Relaxed structures from a DFT study of TiBr4 adsorbed on bare Cu(111)

They can include metastable forms and reference structures, such as a clean host or a free molecule. Learned potentials proposed many of the starting structures, and made any amorphous part.

A slab (4 Br, 64 Cu and 1 Ti atoms), relaxed in rev-vdW-DF2 with the first 32 atoms held:
69
Lattice="10.204 0 0 -5.102 8.8369 0 0 0 27.3591" pbc="T T F"
Cu 0 1.473 5.066
Cu 2.551 1.473 5.066
Cu 5.102 1.473 5.066
Cu 7.653 1.473 5.066
Cu -1.276 3.682 5.066
Cu 1.276 3.682 5.066
Cu 3.826 3.682 5.066
Cu 6.378 3.682 5.066
Cu -2.551 5.891 5.066
Cu 0 5.891 5.066
Cu 2.551 5.891 5.066
Cu 5.102 5.891 5.066
Cu -3.826 8.1 5.066
Cu -1.276 8.1 5.066
Cu 1.276 8.1 5.066
Cu 3.826 8.1 5.066
Cu 1.276 0.737 7.15
Cu 3.826 0.737 7.15
Cu 6.378 0.737 7.15
Cu 8.928 0.737 7.15
Cu 0 2.946 7.15
Cu 2.551 2.946 7.15
Cu 5.102 2.946 7.15
Cu 7.653 2.946 7.15
Cu -1.276 5.155 7.15
Cu 1.276 5.155 7.15
Cu 3.826 5.155 7.15
Cu 6.378 5.155 7.15
Cu -2.551 7.364 7.15
Cu 0 7.364 7.15
Cu 2.552 7.364 7.15
Cu 5.102 7.364 7.15
Cu 2.493 0.033 9.171
Cu 5.106 0.04 9.19
Cu 7.615 0.015 9.227
Cu 10.18 0.016 9.22
Cu 1.25 2.222 9.22
Cu 6.331 2.228 9.235
Cu 8.891 2.231 9.203
Cu -0.032 4.443 9.227
Cu 2.522 4.434 9.213
Cu 5.074 4.435 9.214
Cu 7.613 4.45 9.235
Cu -1.308 6.604 9.19
Cu 1.241 6.648 9.219
Cu 3.799 6.645 9.213
Cu 3.8 2.204 9.265
Cu -3.836 6.653 9.265
Cu -1.319 8.126 11.049
Cu -0.078 1.518 11.261
Cu 2.487 1.505 11.323
Cu 7.612 1.505 11.267
Cu -1.324 3.701 11.267
Cu 1.236 3.708 11.253
Cu 3.786 3.714 11.274
Cu 6.326 3.711 11.259
Cu -0.032 5.902 11.309
Cu 2.538 5.899 11.265
Cu 5.054 5.91 11.274
Cu -3.887 8.14 11.323
Cu 1.25 8.122 11.309
Cu 3.784 8.122 11.253
Cu 5.056 1.489 11.404
Cu -2.588 5.923 11.404
Ti -1.298 8.114 13.394
Br 1.604 0.548 13.695
Br 0.906 6.841 13.679
Br 5.029 1.393 13.957
Br -2.519 5.995 13.958

A slab (4 Br, 64 Cu and 1 Ti atoms), relaxed in vdW-DF2 with the first 32 atoms held:
69
Lattice="10.6168 0 0 -5.3084 9.1944 0 0 0 28.4661" pbc="T T F"
Cu 0 1.533 5.271
Cu 2.655 1.533 5.271
Cu 5.308 1.533 5.271
Cu 7.963 1.533 5.271
Cu -1.327 3.831 5.271
Cu 1.327 3.831 5.271
Cu 3.981 3.831 5.271
Cu 6.636 3.831 5.271
Cu -2.655 6.13 5.271
Cu 0 6.13 5.271
Cu 2.655 6.13 5.271
Cu 5.308 6.13 5.271
Cu -3.981 8.428 5.271
Cu -1.327 8.428 5.271
Cu 1.327 8.428 5.271
Cu 3.981 8.428 5.271
Cu 1.327 0.766 7.439
Cu 3.981 0.766 7.439
Cu 6.636 0.766 7.439
Cu 9.289 0.766 7.439
Cu 0 3.065 7.439
Cu 2.655 3.065 7.439
Cu 5.308 3.065 7.439
Cu 7.963 3.065 7.439
Cu -1.327 5.363 7.439
Cu 1.327 5.363 7.439
Cu 3.981 5.363 7.439
Cu 6.636 5.363 7.439
Cu -2.655 7.662 7.439
Cu 0 7.662 7.439
Cu 2.655 7.662 7.439
Cu 5.308 7.662 7.439
Cu 2.624 0.022 9.566
Cu 5.294 0.029 9.571
Cu 7.935 0.019 9.575
Cu 10.594 0.019 9.573
Cu 1.316 2.304 9.598
Cu 6.592 2.307 9.601
Cu 9.26 2.326 9.563
Cu -0.026 4.628 9.604
Cu 2.631 4.603 9.576
Cu 5.284 4.605 9.576
Cu 7.933 4.631 9.608
Cu -1.356 6.885 9.599
Cu 1.29 6.905 9.588
Cu 3.958 6.91 9.572
Cu 6.629 6.902 9.602
Cu 3.958 2.284 9.652
Cu -1.356 8.451 11.611
Cu -0.066 1.561 11.712
Cu 7.955 1.561 11.713
Cu -1.358 3.844 11.724
Cu 1.302 3.85 11.713
Cu 3.951 3.854 11.73
Cu 6.598 3.851 11.706
Cu 2.657 6.134 11.712
Cu 5.256 6.134 11.716
Cu 1.338 8.446 11.687
Cu 3.952 8.443 11.714
Cu -4.053 8.451 11.688
Cu 2.59 1.558 11.815
Cu 5.304 1.552 11.845
Cu -2.708 6.142 11.838
Cu -0.002 6.133 11.8
Ti -1.35 8.46 14.107
Br 2.053 0.935 14.498
Br 5.608 1.185 14.539
Br -2.999 6.539 14.534
Br 0.557 6.79 14.49

The free adsorbate (4 Br and 1 Ti atoms), relaxed in rev-vdW-DF2:
5
pbc="F F F"
Ti 0 0 0
Br -1.573 -1 -1.397
Br 2.101 -0.098 -1.001
Br -0.585 2.226 0.36
Br 0.057 -1.127 2.038

The free adsorbate (4 Br and 1 Ti atoms), relaxed in vdW-DF2:
5
pbc="F F F"
Ti 0 0 0
Br -1.602 -1.018 -1.423
Br 2.14 -0.1 -1.019
Br -0.596 2.267 0.367
Br 0.058 -1.148 2.075
